Relaxed structures: F-43m InP(110) on Fd-3m Ge(110)

1 cell of InP(110) on 1 of Ge(110), with [1-10] along [1-10]; the film is strained by −3.9% and −3.9% in the plane and +3.2% along its normal. The learned potential PET-MAD placed the film on the substrate, for up to three pairs of terminations. DFT then relaxed up to 6 Å on each side of the interface, with the rest of the substrate held and the rest of the film rigid, and the same atoms of each slab alone.

The strained slab of F-43m InP(110) alone (11 In and 11 P atoms), relaxed in r2SCAN+rVV10:
22
Lattice="4.0008 0 0 0 5.658 0 0 0 35.84" pbc="T T F"
P 3.989 2.031 6.909
In 1.988 0.739 7.595
In 3.99 3.138 9.224
P 1.99 4.643 9.37
P 3.989 1.848 11.443
In 1.989 0.345 11.509
In 3.987 3.149 13.624
P 1.988 4.642 13.625
In 1.987 0.32 15.772
P 3.989 1.813 15.772
In 3.987 3.149 17.92
P 1.988 4.642 17.92
In 1.987 0.32 20.068
P 3.989 1.813 20.068
In 3.987 3.149 22.215
P 1.988 4.642 22.216
In 1.99 0.346 24.325
P 3.991 1.845 24.386
P 1.993 4.647 26.465
In 3.994 3.151 26.593
In 1.986 0.737 28.232
P 3.989 2.024 28.91
